Relaxed structures: CN

In CN, one C atom in 16 was replaced by B, As or Sb. All runs used one cell of 32 atoms, in which the atoms and the lattice relaxed.

B substituting for C in CN (Pnnm), 1 in 16, relaxed in r2SCAN:
32
Lattice="-3.9683 0.0071 -4.7439 3.9683 -0.0071 -4.7439 3.9777 -5.3034 0" pbc="T T T"
C 2.174 -3.431 -8.308
C 1.792 -1.869 -8.299
C 4.183 -4.502 -7.114
N 2.954 -3.663 -7.129
N 1.036 -1.615 -7.115
C -0.192 -0.784 -7.118
N 0.978 -4.257 -5.969
C 2.181 -3.458 -5.95
N 4.918 -4.276 -5.924
C 1.786 -1.87 -5.934
N 3.032 -1.059 -5.929
N -0.951 -1.021 -5.93
B 0.21 -4.452 -4.744
C 4.162 -4.519 -4.744
N -1.069 -3.665 -4.744
N 2.934 -3.685 -4.744
N 5.009 -1.666 -4.744
N 1.036 -1.626 -4.744
C 3.775 -0.855 -4.744
C -0.194 -0.779 -4.744
N 4.918 -4.276 -3.564
C 1.786 -1.87 -3.554
N 3.032 -1.059 -3.559
N -0.951 -1.021 -3.558
N 0.978 -4.257 -3.519
C 2.181 -3.458 -3.538
C 4.183 -4.502 -2.374
N 2.954 -3.663 -2.358
N 1.036 -1.615 -2.373
C -0.192 -0.784 -2.37
C 2.174 -3.431 -1.179
C 1.792 -1.869 -1.189

B substituting for C in CN (Pnnm), 1 in 16, relaxed in PBEsol:
32
Lattice="-3.9627 0.0071 -4.742 3.9627 -0.0071 -4.742 3.9722 -5.2893 0" pbc="T T T"
C 2.167 -3.424 -8.304
C 1.793 -1.861 -8.295
C 4.173 -4.488 -7.111
N 2.949 -3.653 -7.127
N 1.036 -1.609 -7.112
C -0.189 -0.783 -7.114
N 0.977 -4.246 -5.968
N 4.909 -4.263 -5.922
C 2.176 -3.449 -5.947
C 1.787 -1.864 -5.931
N 3.029 -1.057 -5.927
N -0.949 -1.019 -5.927
C 4.153 -4.505 -4.742
B 0.206 -4.443 -4.742
N -1.069 -3.655 -4.742
N 2.93 -3.674 -4.742
N 5.003 -1.66 -4.742
N 1.035 -1.622 -4.742
C 3.772 -0.857 -4.742
C -0.19 -0.779 -4.742
N 4.909 -4.263 -3.562
C 1.787 -1.864 -3.553
N 3.029 -1.057 -3.557
N -0.949 -1.019 -3.557
N 0.977 -4.246 -3.516
C 2.176 -3.449 -3.537
C 4.173 -4.488 -2.373
N 2.949 -3.653 -2.357
N 1.036 -1.609 -2.372
C -0.189 -0.783 -2.37
C 2.167 -3.424 -1.18
C 1.793 -1.861 -1.189

As substituting for C in CN (Pnnm), 1 in 16, spin-polarized, relaxed in r2SCAN:
32
Lattice="-3.9638 0.0512 -4.7902 3.9638 -0.0512 -4.7902 4.034 -5.6673 0" pbc="T T T"
C 2.179 -3.532 -8.353
C 1.8 -2.014 -8.338
N 3.034 -3.849 -7.197
N 1.046 -1.689 -7.163
C -0.182 -0.841 -7.167
C 4.244 -4.824 -7.133
N 1.101 -4.544 -6.122
N 4.981 -4.561 -5.956
C 2.231 -3.643 -6.02
C 1.799 -2.036 -5.993
N 3.062 -1.291 -6.004
N -0.954 -1.071 -5.98
As 0.027 -4.915 -4.79
C 4.211 -4.815 -4.79
N 2.967 -3.929 -4.79
N -1.07 -3.445 -4.79
N 5.026 -1.986 -4.79
N 1.059 -1.727 -4.79
C 3.83 -1.255 -4.79
C -0.188 -0.82 -4.79
N 4.981 -4.561 -3.624
C 2.231 -3.643 -3.561
C 1.799 -2.036 -3.587
N 3.062 -1.291 -3.576
N -0.954 -1.071 -3.6
N 1.101 -4.544 -3.458
C 4.244 -4.824 -2.448
N 3.034 -3.849 -2.383
N 1.046 -1.689 -2.418
C -0.182 -0.841 -2.414
C 2.179 -3.532 -1.227
C 1.8 -2.014 -1.243

As substituting for C in CN (Pnnm), 1 in 16, spin-polarized, relaxed in PBEsol:
32
Lattice="-3.9585 0.0501 -4.7845 3.9585 -0.0501 -4.7845 4.0272 -5.6522 0" pbc="T T T"
C 2.172 -3.527 -8.341
C 1.803 -2.002 -8.327
N 3.03 -3.841 -7.19
N 1.045 -1.678 -7.155
C -0.179 -0.837 -7.16
C 4.23 -4.807 -7.126
N 1.103 -4.536 -6.115
C 2.227 -3.636 -6.012
C 1.794 -2.03 -5.987
N 3.058 -1.291 -5.997
N -0.949 -1.069 -5.974
N 4.972 -4.544 -5.95
As 0.013 -4.91 -4.785
C 4.201 -4.797 -4.785
N 2.963 -3.916 -4.785
N -1.074 -3.429 -4.785
N 5.026 -1.976 -4.785
N 1.056 -1.72 -4.785
C 3.819 -1.273 -4.785
C -0.183 -0.82 -4.785
N 4.972 -4.544 -3.619
C 2.227 -3.636 -3.557
C 1.794 -2.03 -3.582
N 3.058 -1.291 -3.573
N -0.949 -1.069 -3.595
N 1.103 -4.536 -3.454
C 4.23 -4.807 -2.443
N 3.03 -3.841 -2.379
N 1.045 -1.678 -2.414
C -0.179 -0.837 -2.41
C 2.172 -3.527 -1.228
C 1.803 -2.002 -1.243
